Relaxed structures from a DFT study of Ni(CH3NC(CH3)NCH2)(Me-amd) adsorbed on Ni/Si-terminated NiSi(111)

They can include metastable forms and reference structures, such as a clean host or a free molecule. Learned potentials proposed many of the starting structures, and made any amorphous part.

A slab (C8H17N4Ni57Si64), relaxed in rev-vdW-DF2 with the first 68 atoms held:
150
Lattice="12.7812 0 0 -2.3901 12.0786 0 0 0 27.5" pbc="T T F"
Si 12.391 1.375 6
Si 5.402 4.395 6
Si 11.195 7.415 6
Si 4.207 10.434 6
Ni 7.761 0.351 6.214
Ni 0.773 3.371 6.214
Ni 6.566 6.391 6.214
Ni -0.422 9.41 6.214
Si 2.795 2.331 6.349
Si 8.588 5.351 6.349
Si 1.6 8.37 6.349
Si 7.393 11.39 6.349
Si 8.068 2.721 6.425
Si 1.08 5.741 6.425
Si 6.873 8.76 6.425
Si -0.115 11.78 6.425
Ni 10.09 1.681 6.56
Ni 3.102 4.701 6.56
Ni 8.895 7.721 6.56
Ni 1.907 10.74 6.56
Si 5.46 0.657 6.774
Si 11.253 3.677 6.774
Si 4.265 6.697 6.774
Si 10.058 9.716 6.774
Ni 4.741 2.824 7.511
Ni 10.534 5.844 7.511
Ni 3.546 8.863 7.511
Ni 9.339 11.883 7.511
Ni 1.213 1.257 7.78
Ni 7.007 4.277 7.78
Ni 0.018 7.296 7.78
Ni 5.811 10.316 7.78
Si 7.483 0.404 8.517
Si 0.494 3.424 8.517
Si 6.288 6.443 8.517
Si -0.701 9.463 8.517
Ni 8.646 2.4 8.731
Ni 1.658 5.42 8.731
Ni 7.451 8.439 8.731
Ni 0.463 11.459 8.731
Si 10.668 1.36 8.866
Si 3.16 1.75 8.942
Si 3.68 4.379 8.866
Si 8.953 4.77 8.942
Si 9.473 7.399 8.866
Si 1.965 7.789 8.942
Si 2.485 10.419 8.866
Si 7.758 10.809 8.942
Ni 5.182 0.71 9.077
Ni 10.975 3.73 9.077
Ni 3.987 6.749 9.077
Ni 9.78 9.769 9.077
Si 6.345 2.706 9.291
Si -0.643 5.725 9.291
Si 5.15 8.745 9.291
Si -1.838 11.765 9.291
Ni -0.167 1.853 10.028
Ni 5.627 4.873 10.028
Ni -1.362 7.892 10.028
Ni 4.432 10.912 10.028
Ni 9.087 0.286 10.296
Ni 2.099 3.305 10.296
Ni 7.892 6.325 10.296
Ni 0.903 9.345 10.296
Si 8.368 2.453 11.033
Si 1.38 5.472 11.033
Si 7.173 8.492 11.033
Si 0.185 11.512 11.033
Ni 2.544 7.464 11.204
Ni 8.332 10.465 11.22
Ni 3.711 1.448 11.27
Ni 9.531 4.459 11.277
Si 5.717 0.352 11.421
Si 4.042 3.805 11.441
Si 4.58 6.424 11.412
Si 10.347 9.414 11.421
Si 11.032 0.755 11.463
Si 11.542 3.388 11.458
Si 9.861 6.802 11.488
Si 2.825 9.831 11.506
Ni 6.052 2.73 11.57
Ni -0.893 5.752 11.58
Ni 4.865 8.783 11.574
Ni -2.131 11.789 11.568
Si 7.216 4.734 11.717
Si 1.419 1.727 11.785
Si 0.249 7.771 11.78
Si 6.051 10.773 11.79
Ni 7.678 0.858 12.505
Ni 6.502 6.938 12.628
Ni -0.501 9.963 12.556
Ni 0.65 3.955 12.662
Ni 9.899 2.268 12.8
Ni 2.952 5.373 12.772
Ni 8.77 8.355 12.875
Ni 1.742 11.411 12.884
Ni 4.512 3.447 13.643
Si 9.16 4.346 13.614
Si 2.271 7.438 13.593
Si 8.024 10.418 13.621
Ni 11.492 0.462 13.708
Si 3.325 1.381 13.673
Ni 10.436 6.498 13.702
Ni 3.325 9.548 13.737
Si 6.454 2.32 13.916
Ni 6.811 4.585 13.861
Si 5.239 8.404 13.937
Si -1.722 11.443 13.927
Ni 0.985 1.664 13.961
Si 4.872 5.818 13.973
Ni -0.096 7.67 13.957
Si 10.723 8.853 14.03
Ni 5.654 10.673 13.984
Si 3.722 11.911 14.025
Si 11.761 2.852 14.099
Si 9.274 0.493 14.232
Si 2.321 3.624 14.204
Si 8.201 6.526 14.207
Si -0.306 5.345 14.301
Si 1.102 9.579 14.267
Ni 10.554 4.535 15.354
C 2.005 4.443 15.903
N 0.675 5.035 15.865
H 2.811 5.189 16.049
N 7.96 6.498 15.999
H 7.789 8.573 16.17
N 8.836 4.366 16.392
H 7.857 2.488 16.575
H 6.283 7.719 16.574
H 2.072 3.692 16.709
C 7.942 5.284 16.663
C 7.385 7.674 16.656
H 9.621 2.474 16.815
C 8.707 3.05 17.01
N 11.48 5.212 16.987
C 0.013 5.28 17.019
H 6.384 4.077 17.495
C 6.869 5.044 17.695
H 6.099 5.821 17.669
H 9.981 6.491 17.702
H 7.666 7.704 17.721
H 8.559 3.109 18.102
H 1.859 5.463 18.118
C 10.717 5.774 18.094
C 0.793 5.675 18.246
H 0.693 6.761 18.408
H 10.168 4.984 18.631
H 7.292 4.997 18.713
H 11.345 6.309 18.818
H 0.434 5.161 19.147

A slab (C8H17N4Ni57Si64), relaxed in rev-vdW-DF2 with the first 68 atoms held:
150
Lattice="12.7812 0 0 -2.3901 12.0786 0 0 0 27.5" pbc="T T F"
Si 12.391 1.375 6
Si 5.402 4.395 6
Si 11.195 7.415 6
Si 4.207 10.434 6
Ni 7.761 0.351 6.214
Ni 0.773 3.371 6.214
Ni 6.566 6.391 6.214
Ni -0.422 9.41 6.214
Si 2.795 2.331 6.349
Si 8.588 5.351 6.349
Si 1.6 8.37 6.349
Si 7.393 11.39 6.349
Si 8.068 2.721 6.425
Si 1.08 5.741 6.425
Si 6.873 8.76 6.425
Si -0.115 11.78 6.425
Ni 10.09 1.681 6.56
Ni 3.102 4.701 6.56
Ni 8.895 7.721 6.56
Ni 1.907 10.74 6.56
Si 5.46 0.657 6.774
Si 11.253 3.677 6.774
Si 4.265 6.697 6.774
Si 10.058 9.716 6.774
Ni 4.741 2.824 7.511
Ni 10.534 5.844 7.511
Ni 3.546 8.863 7.511
Ni 9.339 11.883 7.511
Ni 1.213 1.257 7.78
Ni 7.007 4.277 7.78
Ni 0.018 7.296 7.78
Ni 5.811 10.316 7.78
Si 7.483 0.404 8.517
Si 0.494 3.424 8.517
Si 6.288 6.443 8.517
Si -0.701 9.463 8.517
Ni 8.646 2.4 8.731
Ni 1.658 5.42 8.731
Ni 7.451 8.439 8.731
Ni 0.463 11.459 8.731
Si 10.668 1.36 8.866
Si 3.16 1.75 8.942
Si 3.68 4.379 8.866
Si 8.953 4.77 8.942
Si 9.473 7.399 8.866
Si 1.965 7.789 8.942
Si 2.485 10.419 8.866
Si 7.758 10.809 8.942
Ni 5.182 0.71 9.077
Ni 10.975 3.73 9.077
Ni 3.987 6.749 9.077
Ni 9.78 9.769 9.077
Si 6.345 2.706 9.291
Si -0.643 5.725 9.291
Si 5.15 8.745 9.291
Si -1.838 11.765 9.291
Ni -0.167 1.853 10.028
Ni 5.627 4.873 10.028
Ni -1.362 7.892 10.028
Ni 4.432 10.912 10.028
Ni 9.087 0.286 10.296
Ni 2.099 3.305 10.296
Ni 7.892 6.325 10.296
Ni 0.903 9.345 10.296
Si 8.368 2.453 11.033
Si 1.38 5.472 11.033
Si 7.173 8.492 11.033
Si 0.185 11.512 11.033
Ni 3.706 1.439 11.25
Ni 9.535 4.433 11.213
Ni 2.527 7.461 11.223
Ni 8.32 10.521 11.317
Si 5.744 0.374 11.432
Si 11.032 0.81 11.366
Si 4.565 6.421 11.403
Si 10.323 9.4 11.422
Si 11.569 3.394 11.451
Si 4.039 3.814 11.454
Si 9.818 6.795 11.495
Si 2.821 9.841 11.494
Ni -2.142 11.77 11.52
Ni 6.057 2.746 11.584
Ni -0.936 5.75 11.572
Ni 4.846 8.786 11.569
Si 7.249 4.743 11.798
Si 0.24 7.766 11.798
Si 6.014 10.777 11.779
Si 1.395 1.728 11.891
Ni 6.514 6.927 12.533
Ni -0.492 9.943 12.514
Ni 7.689 0.889 12.587
Ni 0.704 3.966 12.627
Ni 9.95 2.304 12.772
Ni 2.993 5.404 12.837
Ni 8.729 8.351 12.865
Ni 1.748 11.417 12.871
Ni 11.472 0.277 13.505
Si 3.429 1.416 13.604
Si 9.251 4.373 13.604
Si 2.203 7.439 13.614
Ni 4.541 3.498 13.675
Ni 10.308 6.519 13.732
Ni 3.319 9.531 13.715
Si 7.899 10.351 13.695
Si -1.693 11.429 13.806
Si -0.474 5.551 13.9
Si 5.257 8.39 13.932
Si 6.478 2.37 13.955
Ni 6.87 4.631 13.993
Si 4.949 5.876 13.988
Ni -0.144 7.776 14.005
Si 10.669 8.909 14.015
Ni 5.613 10.673 13.975
Si 3.704 11.918 14.046
Si 9.303 0.546 14.25
Ni 1.078 1.652 14.197
Si 2.344 3.655 14.204
Si 8.091 6.538 14.277
Si 1.114 9.641 14.266
Si 11.508 2.37 14.412
Ni 0.145 3.87 15.155
C 9.452 1.304 16.032
N 10.589 2.23 15.999
N 2.188 3.833 16.054
H 2.522 5.894 16.078
N 1.499 1.635 16.189
H 8.51 1.82 16.288
H 0.242 0.027 16.592
H -0.419 11.704 16.647
N 11.831 4.009 16.734
C 2.742 5.024 16.711
H 9.616 0.485 16.755
C 2.082 2.648 16.772
H 3.837 4.958 16.828
C 1.227 0.399 16.91
C 10.829 3.168 16.941
H -0.045 5.837 17.182
C -0.758 5.139 17.637
H 2.275 5.186 17.693
H 11.089 5.699 17.806
H 9.093 3.943 17.928
H 1.208 0.529 18.001
C 9.935 3.263 18.144
C 2.658 2.612 18.16
H 3.615 3.15 18.181
H 9.514 2.283 18.397
H 2.836 1.586 18.493
H -0.356 4.825 18.62
H 1.987 3.103 18.883
H 10.471 3.657 19.014

A slab (C8H17N4Ni57Si64), relaxed in rev-vdW-DF2 with the first 68 atoms held:
150
Lattice="12.7812 0 0 -2.3901 12.0786 0 0 0 27.5" pbc="T T F"
Si 12.391 1.375 6
Si 5.402 4.395 6
Si 11.195 7.415 6
Si 4.207 10.434 6
Ni 7.761 0.351 6.214
Ni 0.773 3.371 6.214
Ni 6.566 6.391 6.214
Ni -0.422 9.41 6.214
Si 2.795 2.331 6.349
Si 8.588 5.351 6.349
Si 1.6 8.37 6.349
Si 7.393 11.39 6.349
Si 8.068 2.721 6.425
Si 1.08 5.741 6.425
Si 6.873 8.76 6.425
Si -0.115 11.78 6.425
Ni 10.09 1.681 6.56
Ni 3.102 4.701 6.56
Ni 8.895 7.721 6.56
Ni 1.907 10.74 6.56
Si 5.46 0.657 6.774
Si 11.253 3.677 6.774
Si 4.265 6.697 6.774
Si 10.058 9.716 6.774
Ni 4.741 2.824 7.511
Ni 10.534 5.844 7.511
Ni 3.546 8.863 7.511
Ni 9.339 11.883 7.511
Ni 1.213 1.257 7.78
Ni 7.007 4.277 7.78
Ni 0.018 7.296 7.78
Ni 5.811 10.316 7.78
Si 7.483 0.404 8.517
Si 0.494 3.424 8.517
Si 6.288 6.443 8.517
Si -0.701 9.463 8.517
Ni 8.646 2.4 8.731
Ni 1.658 5.42 8.731
Ni 7.451 8.439 8.731
Ni 0.463 11.459 8.731
Si 10.668 1.36 8.866
Si 3.16 1.75 8.942
Si 3.68 4.379 8.866
Si 8.953 4.77 8.942
Si 9.473 7.399 8.866
Si 1.965 7.789 8.942
Si 2.485 10.419 8.866
Si 7.758 10.809 8.942
Ni 5.182 0.71 9.077
Ni 10.975 3.73 9.077
Ni 3.987 6.749 9.077
Ni 9.78 9.769 9.077
Si 6.345 2.706 9.291
Si -0.643 5.725 9.291
Si 5.15 8.745 9.291
Si -1.838 11.765 9.291
Ni -0.167 1.853 10.028
Ni 5.627 4.873 10.028
Ni -1.362 7.892 10.028
Ni 4.432 10.912 10.028
Ni 9.087 0.286 10.296
Ni 2.099 3.305 10.296
Ni 7.892 6.325 10.296
Ni 0.903 9.345 10.296
Si 8.368 2.453 11.033
Si 1.38 5.472 11.033
Si 7.173 8.492 11.033
Si 0.185 11.512 11.033
Ni 3.752 1.407 11.234
Ni 9.516 4.445 11.226
Ni 2.534 7.497 11.304
Ni 8.296 10.512 11.282
Si 11.024 0.794 11.431
Si 11.534 3.387 11.417
Si 4.534 6.382 11.424
Si 10.314 9.419 11.438
Si 2.856 9.859 11.37
Si 5.794 0.368 11.473
Si 4.037 3.773 11.492
Si 9.808 6.82 11.497
Ni 4.862 8.76 11.544
Ni 6.066 2.723 11.586
Ni -0.947 5.757 11.567
Ni -2.121 11.792 11.56
Si 1.454 1.711 11.786
Si 7.231 4.753 11.78
Si 0.233 7.739 11.759
Si 5.995 10.803 11.833
Ni 0.715 3.884 12.518
Ni 6.475 6.939 12.546
Ni -0.503 9.915 12.544
Ni 7.706 0.941 12.662
Ni 9.963 2.329 12.843
Ni 1.76 11.346 12.773
Ni 2.93 5.308 12.861
Ni 8.716 8.381 12.888
Ni 3.283 9.351 13.514
Ni 11.518 0.394 13.588
Si 3.451 1.313 13.625
Si 9.158 4.346 13.623
Ni 4.506 3.45 13.733
Ni 10.29 6.454 13.709
Si 2.121 7.32 13.682
Si 7.903 10.438 13.659
Si 6.492 2.441 13.925
Si -0.554 5.313 13.927
Ni -0.192 7.594 13.938
Si 5.281 8.424 13.903
Si -1.716 11.373 13.909
Ni 1.073 1.562 13.976
Si 11.925 2.794 13.982
Ni 6.811 4.699 13.956
Si 4.862 5.865 14.007
Si 10.689 8.853 14.036
Ni 5.547 10.726 14.04
Si 8.089 6.556 14.243
Si 1.082 9.559 14.192
Si 2.279 3.483 14.259
Si 9.357 0.575 14.389
Si 3.257 11.471 14.457
Ni 7.118 0.811 15.369
C 1.18 10.25 15.989
N 2.382 11.081 16.03
N 9.88 1.008 16.107
H 0.269 10.83 16.23
H 8.833 11.5 16.347
N 7.999 2.264 16.419
H 11.98 1.008 16.573
C 9.255 2.059 16.715
H 1.25 9.396 16.681
C 11.059 0.428 16.755
H 6.189 3.215 16.84
H 7.564 4.328 16.756
C 7.253 3.321 17.087
N 4.218 11.979 17.051
C 3.07 11.328 17.16
H 11.09 2.857 17.526
H 9.7 3.969 17.579
C 10.008 2.92 17.691
H 10.893 0.336 17.841
H 8.503 0.058 17.911
H 7.366 3.26 18.184
C 5.069 12.071 18.232
H 1.425 10.825 18.442
C 2.52 10.862 18.479
H 9.796 2.621 18.732
H 2.88 9.847 18.718
H 7.23 0.883 18.847
H 4.983 11.178 18.869
H 2.821 11.529 19.294

A slab (C8H17N4Ni57Si64), relaxed in rev-vdW-DF2 with the first 68 atoms held:
150
Lattice="12.7812 0 0 -2.3901 12.0786 0 0 0 27.5" pbc="T T F"
Si 12.391 1.375 6
Si 5.402 4.395 6
Si 11.195 7.415 6
Si 4.207 10.434 6
Ni 7.761 0.351 6.214
Ni 0.773 3.371 6.214
Ni 6.566 6.391 6.214
Ni -0.422 9.41 6.214
Si 2.795 2.331 6.349
Si 8.588 5.351 6.349
Si 1.6 8.37 6.349
Si 7.393 11.39 6.349
Si 8.068 2.721 6.425
Si 1.08 5.741 6.425
Si 6.873 8.76 6.425
Si -0.115 11.78 6.425
Ni 10.09 1.681 6.56
Ni 3.102 4.701 6.56
Ni 8.895 7.721 6.56
Ni 1.907 10.74 6.56
Si 5.46 0.657 6.774
Si 11.253 3.677 6.774
Si 4.265 6.697 6.774
Si 10.058 9.716 6.774
Ni 4.741 2.824 7.511
Ni 10.534 5.844 7.511
Ni 3.546 8.863 7.511
Ni 9.339 11.883 7.511
Ni 1.213 1.257 7.78
Ni 7.007 4.277 7.78
Ni 0.018 7.296 7.78
Ni 5.811 10.316 7.78
Si 7.483 0.404 8.517
Si 0.494 3.424 8.517
Si 6.288 6.443 8.517
Si -0.701 9.463 8.517
Ni 8.646 2.4 8.731
Ni 1.658 5.42 8.731
Ni 7.451 8.439 8.731
Ni 0.463 11.459 8.731
Si 10.668 1.36 8.866
Si 3.16 1.75 8.942
Si 3.68 4.379 8.866
Si 8.953 4.77 8.942
Si 9.473 7.399 8.866
Si 1.965 7.789 8.942
Si 2.485 10.419 8.866
Si 7.758 10.809 8.942
Ni 5.182 0.71 9.077
Ni 10.975 3.73 9.077
Ni 3.987 6.749 9.077
Ni 9.78 9.769 9.077
Si 6.345 2.706 9.291
Si -0.643 5.725 9.291
Si 5.15 8.745 9.291
Si -1.838 11.765 9.291
Ni -0.167 1.853 10.028
Ni 5.627 4.873 10.028
Ni -1.362 7.892 10.028
Ni 4.432 10.912 10.028
Ni 9.087 0.286 10.296
Ni 2.099 3.305 10.296
Ni 7.892 6.325 10.296
Ni 0.903 9.345 10.296
Si 8.368 2.453 11.033
Si 1.38 5.472 11.033
Si 7.173 8.492 11.033
Si 0.185 11.512 11.033
Ni 3.711 1.433 11.247
Ni 2.538 7.481 11.219
Ni 8.332 10.479 11.22
Ni 9.547 4.442 11.257
Si 5.735 0.37 11.421
Si 4.545 6.408 11.412
Si 9.838 6.801 11.438
Si 10.36 9.444 11.386
Si 11.028 0.773 11.478
Si 11.597 3.403 11.464
Si 4.037 3.796 11.454
Si 2.837 9.857 11.472
Ni 6.056 2.739 11.569
Ni -0.913 5.756 11.588
Ni 4.853 8.79 11.58
Ni -2.118 11.806 11.588
Si 0.238 7.755 11.747
Si 1.398 1.766 11.79
Si 7.242 4.735 11.786
Si 6.049 10.779 11.788
Ni 7.691 0.87 12.524
Ni 6.505 6.908 12.505
Ni -0.5 9.967 12.619
Ni 9.919 2.298 12.837
Ni 0.692 3.993 12.764
Ni 2.977 5.34 12.825
Ni 8.721 8.331 12.809
Ni 1.757 11.414 12.871
Si 2.247 7.473 13.538
Si 3.353 1.39 13.602
Si 9.185 4.346 13.634
Si 8.021 10.403 13.614
Ni 11.496 0.442 13.72
Ni 4.528 3.454 13.653
Ni 10.249 6.465 13.669
Ni 3.324 9.519 13.714
Si 6.442 2.301 13.936
Ni -0.15 7.629 13.927
Si 5.248 8.333 13.926
Si 10.644 8.836 13.879
Si -1.704 11.461 13.95
Ni 1.028 1.654 13.972
Si 11.831 2.831 14.007
Ni 6.847 4.578 13.98
Si 4.943 5.828 13.994
Ni 5.655 10.628 13.98
Si 3.729 11.885 14.035
Si 9.272 0.481 14.237
Si 8.048 6.523 14.247
Si -0.718 5.324 14.298
Si 1.119 9.667 14.27
Si 2.369 3.567 14.439
Ni 1.499 5.711 14.827
N 0.004 7.908 15.838
C 0.481 9.266 16.093
N -0.265 5.634 16.158
H 2.411 1.419 16.338
N 2.748 3.477 16.258
N 2.784 5.772 16.346
H 3.04 7.849 16.286
H -0.358 9.945 16.333
H -0.461 3.589 16.552
C -0.106 6.914 16.678
H 4.048 1.884 16.87
C 2.983 2.178 16.89
C 3.144 4.62 16.876
C 3.296 7.005 16.939
H 1.238 9.329 16.892
H 4.394 7 17.044
C -0.423 4.533 17.114
H 11.419 4.626 17.684
H 0.426 4.477 17.813
H 5.059 4.888 17.757
H 2.62 2.174 17.929
H 2.858 7.193 17.937
C 4.05 4.571 18.075
C -0.083 7.113 18.163
H 0.069 8.17 18.406
H 4.135 3.571 18.507
H 0.708 6.517 18.642
H -1.041 6.791 18.598
H 3.72 5.271 18.855
